La2Rh3Ni (R-3m)

The starting structure is a guess, made by putting other elements into another crystal's structure, and relaxing or resizing it with learned potentials.

Our DFT code relaxed the cell in r2SCAN, with our DFT code's soft PAW datasets, plane waves to 500 eV, Gaussian smearing of 0.1 eV. A copy was also relaxed with the hybrid HSE06 (our DFT code).

Computing times, on virtual CPUs of a shared AMD EPYC server
Method | k-points | One run
r2SCAN (our DFT code) | 9×9×9 | 52 s on 1 CPU
mBEEF (VASP) | 9×9×9 | not given
revTPSS (VASP) | 9×9×9 | not given
HSE06 (our DFT code) | 7×7×7 | 33 s on 6 CPUs
HISS+SOC (our DFT code) | 7×7×7 | 2.1 min on 16 CPUs
PBEsol+DMFT (w2dynamics) | 8×8×8 | not given
One run is the wall time to compute the 6-atom cell from scratch, at fixed geometry with those k-points, plus any analysis of its bands, orbitals and charges, which differs between methods. DMFT's k-points and times are for primitive cells, which can have fewer atoms, and one run covers its bands and all the iterations of its loop.

The properties listed below are for a state with no moment on Ni. The plasma energy is the unscreened one, from the bands' slopes on the Fermi surface, which was sampled on a fine grid of its own, and not on the k-mesh. It is not the plasmon's energy, which is shifted by transitions between bands. Among metals that have been measured, Drude fits to optical data mostly come within 10% of such values for simple and noble metals. They are up to about 40% lower for transition metals and their compounds, and lower still for strongly correlated ones. The mean over directions is a root mean square. The resistivity is only the part that phonons cause in a perfect, ordered crystal, by the Boltzmann equation with harmonic phonons and no thermal expansion. In tests, half of 74 compounds measured 1.1 to 2 times r2SCAN's value, or 1.2 to 2.1 times PBEsol's, in part from their defects. A quarter measured more, carbides often several times as much, and a few about a third less than was computed. The mean over directions is the inverse of the mean conductivity, and is near a polycrystal's value. HSE06 tends to make a metal's bands too wide and its moments too large, so a GGA is often nearer to measurement.

data_La2Rh3Ni
_symmetry_space_group_name_H-M 'R-3m'
_symmetry_Int_Tables_number 166
_cell_length_a 5.474
_cell_length_b 5.474
_cell_length_c 12.497
_cell_angle_alpha 90
_cell_angle_beta 90
_cell_angle_gamma 120
loop_
_atom_site_label
_atom_site_fract_x
_atom_site_fract_y
_atom_site_fract_z
Ni1 0 0 0
Rh1 0 0.5 0.5
La1 0 0 0.372

At 0 K, r2SCAN finds no imaginary vibration in a supercell of 48 atoms.

Method | Formation energy (eV/atom) | Volume per atom (Å³) | Resistivity from phonons at 300 K (mean over directions), in μΩ cm | Drude plasma energy (mean over directions), in eV
r2SCAN | −0.652 | 18.02 | 31.6 | 3.35
HSE06 | −0.714 | 17.84 | n/a | n/a

It has no band gap in r2SCAN, and the states at the Fermi level are mainly Rh d and Ni d. It has none in HSE06 or HISS+SOC either. Dynamical mean-field theory (PBEsol+DMFT in w2dynamics; U = 8.5 eV and J = 0.93 eV on Ni d; U = 4.5 eV and J = 0.67 eV on Rh d; no 4f states) describes the paramagnet at 600 K. Such results depend on U and J. The paramagnet is a Fermi liquid. It has a mass enhancement of 1.3 and no large unscreened d moment.